Relaxed surfaces of Ca2CuSi3 (P6/mmm)

Miller indices refer to the conventional cell with roughly a = 8.1 Å, c = 4.2 Å. A slab's termination, or an adsorbate's site, needn't be the most stable one. Unless it was free, the lattice is the bulk crystal's, which may come from another functional.

A (20-21) slab (16 Ca, 8 Cu and 24 Si atoms), relaxed in r2SCAN:
48
Lattice="8.026 0 0 4.013 11.1301 0 0 0 24.1178" pbc="T T F"
Si 8.026 10.118 7.516
Si 2.025 4.495 7.643
Si 6.001 4.495 7.643
Ca 4.013 6.714 7.94
Ca 8.026 6.745 7.944
Cu 4.013 9.843 7.888
Ca 2.077 1.321 8.025
Ca 5.949 1.321 8.025
Si 8.026 3.605 8.369
Si 6.096 9.233 8.38
Si 9.956 9.233 8.38
Cu 4.013 3.669 8.457
Cu 8.026 2.098 10.158
Si 4.013 2.184 10.218
Si 5.987 7.76 10.233
Si 10.065 7.76 10.233
Ca 2.008 4.609 10.714
Ca 6.018 4.609 10.714
Ca 8.026 10.17 10.745
Ca 4.013 10.183 10.753
Si 1.981 1.492 11.141
Si 6.045 1.492 11.141
Cu 4.013 7.044 11.15
Si 8.026 7.035 11.185
Si 4.013 5.597 12.933
Si 1.981 0.011 12.976
Si 6.045 0.011 12.976
Cu 8.026 5.589 12.968
Ca 8.026 2.45 13.365
Ca 4.013 2.462 13.373
Ca 6.021 8.023 13.404
Ca 10.031 8.023 13.404
Si 1.974 4.873 13.885
Si 6.052 4.873 13.885
Si 8.026 10.449 13.9
Cu 4.013 10.535 13.96
Si 2.083 3.4 15.738
Si 5.943 3.4 15.738
Si 4.013 9.027 15.749
Cu 8.026 8.963 15.661
Ca 2.077 0.181 16.093
Ca 5.949 0.181 16.093
Cu 8.026 2.79 16.229
Ca 4.013 5.887 16.173
Ca 8.026 5.918 16.178
Si 6.038 8.138 16.474
Si 10.014 8.138 16.474
Si 4.013 2.514 16.602

A (0001) slab (12 Ca, 6 Cu and 18 Si atoms), relaxed in r2SCAN with the first 16 atoms held:
36
Lattice="8.026 0 0 -4.013 6.9508 0 0 0 28.0592" pbc="T T F"
Ca 0 0 11.856
Ca 4.013 0 11.856
Ca -2.007 3.475 11.856
Ca 2.007 3.475 11.856
Si 2.034 1.174 14.03
Si 5.992 1.174 14.03
Si 0 2.349 14.03
Cu 4.013 2.317 14.03
Cu 0 4.634 14.03
Si 4.013 4.602 14.03
Si -1.979 5.776 14.03
Si 1.979 5.776 14.03
Ca 0 0 16.203
Ca 4.013 0 16.203
Ca -2.007 3.475 16.203
Ca 2.007 3.475 16.203
Ca -2.007 3.475 7.827
Ca 2.007 3.475 7.827
Si 2.059 1.152 9.684
Si 5.967 1.152 9.684
Si 0 2.267 9.721
Cu 4.013 2.359 9.662
Cu 0 4.592 9.662
Si 4.013 4.684 9.721
Si -1.954 5.799 9.684
Si 1.954 5.799 9.684
Cu 4.013 2.286 18.346
Cu 0 4.664 18.346
Si 1.995 1.2 18.371
Si 6.031 1.2 18.371
Si 0 2.392 18.355
Si 4.013 4.559 18.355
Si -2.018 5.751 18.371
Si 2.018 5.751 18.371
Ca 0 0 20.192
Ca 4.013 0 20.183

A (10-11) slab (24 Ca, 12 Cu and 36 Si atoms), relaxed in r2SCAN:
72
Lattice="8.026 0 0 0 16.3957 0 0 0 26.0757" pbc="T T F"
Ca 0 0.174 7.68
Ca 4.013 0.185 7.668
Si 0 3.28 8.154
Si 4.013 11.542 8.277
Cu 0 11.077 8.433
Cu 4.013 3.105 8.488
Si 1.964 2.174 8.632
Si 6.062 2.174 8.632
Si 2.108 10.41 8.789
Si 5.918 10.41 8.789
Ca 1.952 5.299 9.362
Ca 6.074 5.299 9.362
Ca 2.007 13.392 9.427
Ca 6.019 13.392 9.427
Si 2.032 0.126 9.911
Si 5.994 0.126 9.911
Si 1.974 8.385 9.933
Si 6.052 8.385 9.933
Si 4.013 7.406 10.545
Cu 0 7.399 10.552
Si 0 15.514 10.577
Cu 4.013 15.567 10.572
Ca 0 2.279 11.169
Ca 4.013 2.307 11.189
Ca 0 10.463 11.252
Ca 4.013 10.485 11.283
Cu 4.013 5.395 11.67
Si 0 5.468 11.779
Cu 0 13.603 11.844
Si 4.013 13.633 11.807
Si 2.032 4.468 12.393
Si 5.994 4.468 12.393
Si 1.987 12.644 12.458
Si 6.039 12.644 12.458
Ca 2.007 7.556 13.038
Ca 6.02 7.556 13.038
Ca 2.007 15.753 13.038
Ca 6.02 15.753 13.038
Si 2.026 2.467 13.618
Si 6 2.467 13.618
Si 1.981 10.643 13.683
Si 6.045 10.643 13.683
Cu 4.013 1.508 14.232
Si 0 1.478 14.268
Si 4.013 9.643 14.297
Cu 0 9.716 14.405
Ca 0 4.626 14.793
Ca 4.013 4.648 14.824
Ca 0 12.804 14.886
Ca 4.013 12.832 14.907
Si 0 7.705 15.53
Cu 4.013 7.712 15.524
Cu 0 15.94 15.504
Si 4.013 15.992 15.499
Si 2.039 6.726 16.143
Si 5.987 6.726 16.143
Si 1.981 14.985 16.165
Si 6.045 14.985 16.165
Ca 2.006 1.719 16.649
Ca 6.02 1.719 16.649
Ca 2.061 9.812 16.714
Ca 5.965 9.812 16.714
Si 1.905 4.701 17.287
Si 6.121 4.701 17.287
Si 2.049 12.937 17.443
Si 5.977 12.937 17.443
Cu 4.013 4.034 17.643
Cu 0 12.006 17.587
Si 0 3.569 17.799
Si 4.013 11.831 17.922
Ca 0 14.926 18.408
Ca 4.013 14.937 18.395

A (11-21) slab (16 Ca, 8 Cu and 24 Si atoms), relaxed in r2SCAN with the first 24 atoms held:
48
Lattice="9.1274 0 0 -1.4591 9.01 0 0 0 25.36" pbc="T T F"
Cu 6.633 0.644 10.458
Si 4.893 2.125 10.458
Ca 7.668 3.648 10.458
Si 1.316 5.17 10.458
Cu -0.424 6.651 10.458
Ca 2.375 8.153 10.458
Ca 0.305 0.359 11.933
Ca 4.139 4.864 11.933
Si 6.963 6.369 11.912
Si 5.174 7.892 11.912
Si 3.105 1.836 11.953
Si 1.316 3.358 11.953
Cu 3.105 0.073 13.407
Ca 5.904 1.575 13.407
Cu -0.424 3.076 13.407
Si 6.963 4.557 13.407
Ca 0.611 6.08 13.407
Si 3.386 7.602 13.407
Si 8.703 1.314 14.861
Ca 2.375 2.791 14.881
Si 5.174 4.268 14.902
Si 3.386 5.79 14.902
Ca 6.209 7.296 14.881
Si -0.094 8.801 14.861
Si 8.579 2.745 7.399
Si 1.338 8.908 7.399
Ca 5.528 1.246 7.546
Ca 0.346 5.657 7.546
Cu 6.728 3.931 7.762
Cu 2.805 7.27 7.762
Si 8.341 0.947 8.912
Ca 2.04 2.397 8.915
Si 4.828 3.912 8.933
Si 3.09 5.392 8.933
Si -0.398 8.385 8.912
Ca 5.882 6.911 9.071
Si 6.925 1.005 16.398
Cu 5.227 2.519 16.376
Ca 7.983 4.018 16.447
Cu 1.651 5.562 16.376
Si -0.115 6.996 16.398
Ca 2.69 8.522 16.447
Ca 0.585 0.687 17.745
Si 3.347 2.21 17.694
Si 1.646 3.657 17.694
Ca 4.417 5.19 17.789
Si 7.15 6.636 17.772
Si 5.407 8.119 17.772

A (0001) slab (24 Ca, 12 Cu and 36 Si atoms), relaxed in r2SCAN:
72
Lattice="8.026 0 0 0 13.9015 0 0 0 28.0592" pbc="T T F"
Ca 1.956 10.444 7.734
Ca 6.07 10.444 7.734
Ca 0 0.049 7.84
Ca 0 6.852 7.825
Cu 0 9.252 9.616
Si 4.013 9.281 9.646
Cu 4.013 11.576 9.599
Si 2.027 1.2 9.712
Si 5.999 1.2 9.712
Si 0 2.348 9.731
Cu 4.013 2.32 9.747
Si 4.013 4.599 9.661
Si 2.022 5.749 9.694
Si 6.004 5.749 9.694
Si 2.002 8.091 9.716
Si 6.024 8.091 9.716
Si 2.05 12.765 9.67
Si 5.976 12.765 9.67
Cu 0 4.644 9.759
Si 0 11.583 9.786
Ca 4.013 0.011 11.821
Ca 2.016 3.474 11.832
Ca 6.01 3.474 11.832
Ca 2.012 10.427 11.835
Ca 6.014 10.427 11.835
Ca 0 6.945 11.86
Ca 4.013 6.957 11.852
Ca 0 13.896 11.865
Si 2.035 1.176 14.045
Si 5.991 1.176 14.045
Cu 4.013 2.317 14.028
Cu 0 4.636 14.044
Si 4.013 4.599 14.047
Si 1.98 5.778 14.04
Si 6.046 5.778 14.04
Si 1.978 8.127 14.014
Si 6.048 8.127 14.014
Cu 0 9.268 14.031
Si 4.013 9.304 14.003
Si 0 11.55 14.012
Cu 4.013 11.587 14.015
Si 2.033 12.729 14.019
Si 5.993 12.729 14.019
Si 0 2.353 14.056
Ca 0 0.007 16.207
Ca 2.001 3.476 16.225
Ca 6.025 3.476 16.225
Ca 4.013 6.945 16.194
Ca 0 6.961 16.238
Ca 1.997 10.424 16.227
Ca 6.029 10.424 16.227
Ca 4.013 13.896 16.2
Si 2.011 1.141 18.343
Si 6.015 1.141 18.343
Si 4.013 4.632 18.274
Si 1.986 8.151 18.348
Si 6.04 8.151 18.348
Cu 0 9.271 18.312
Si 4.013 9.299 18.328
Cu 4.013 11.595 18.3
Si 0 2.33 18.413
Cu 4.013 2.302 18.443
Si 1.963 5.814 18.39
Si 6.063 5.814 18.39
Si 0 11.55 18.398
Si 1.991 12.7 18.365
Si 6.035 12.7 18.365
Cu 0 4.625 18.46
Ca 4.013 7 20.219
Ca 4.013 13.803 20.234
Ca 2.057 3.493 20.325
Ca 5.969 3.493 20.325
